Relaxed structures from a DFT study of the reaction CNH2* → NH2* + C* on Rh(111) precovered with 4.0 C per nm²

They can include metastable forms and reference structures, such as a clean host or a free molecule. Learned potentials proposed many of the starting structures, and made any amorphous part.

A slab (C4Rh64), relaxed in rev-vdW-DF2 with the first 32 atoms held:
68
Lattice="10.7803 0 0 -5.3901 9.336 0 0 0 22.5" pbc="T T F"
Rh 0 1.556 6
Rh 2.695 1.556 6
Rh 5.39 1.556 6
Rh 8.085 1.556 6
Rh -1.347 3.89 6
Rh 1.347 3.89 6
Rh 4.043 3.89 6
Rh 6.738 3.89 6
Rh -2.695 6.224 6
Rh 0 6.224 6
Rh 2.695 6.224 6
Rh 5.39 6.224 6
Rh -4.043 8.558 6
Rh -1.348 8.558 6
Rh 1.348 8.558 6
Rh 4.043 8.558 6
Rh 1.347 0.778 8.2
Rh 4.043 0.778 8.2
Rh 6.738 0.778 8.2
Rh 9.433 0.778 8.2
Rh 0 3.112 8.2
Rh 2.695 3.112 8.2
Rh 5.39 3.112 8.2
Rh 8.085 3.112 8.2
Rh -1.347 5.446 8.2
Rh 1.347 5.446 8.2
Rh 4.043 5.446 8.2
Rh 6.738 5.446 8.2
Rh -2.695 7.78 8.2
Rh 0 7.78 8.2
Rh 2.695 7.78 8.2
Rh 5.39 7.78 8.2
Rh 1.348 7.012 10.349
Rh 5.397 0.001 10.368
Rh 1.336 2.334 10.36
Rh 4.046 2.345 10.368
Rh 6.742 2.332 10.36
Rh 9.419 2.331 10.381
Rh 0.002 4.674 10.358
Rh 2.697 4.679 10.361
Rh 5.399 4.667 10.379
Rh 8.081 4.66 10.372
Rh -1.352 7.013 10.378
Rh 4.044 7.011 10.375
Rh 6.728 7.003 10.353
Rh -2.697 9.328 10.361
Rh 2.694 9.334 10.385
Rh 5.384 9.328 10.361
Rh 2.677 1.572 12.542
Rh -1.309 3.944 12.532
Rh 1.342 3.861 12.52
Rh 3.982 3.908 12.541
Rh -1.374 8.61 12.521
Rh 5.29 1.541 12.611
Rh 6.726 3.937 12.605
Rh -2.65 6.194 12.615
Rh -0.056 6.187 12.602
Rh 2.735 6.19 12.611
Rh 5.33 6.198 12.613
Rh -4.022 8.626 12.6
Rh 1.298 8.591 12.597
Rh 0.051 1.617 12.664
Rh 4.03 8.543 12.659
Rh 8.09 1.565 12.764
C -4.042 7.026 13.589
C 1.33 7.006 13.594
C 9.562 0.727 13.723
C 6.602 2.394 13.652
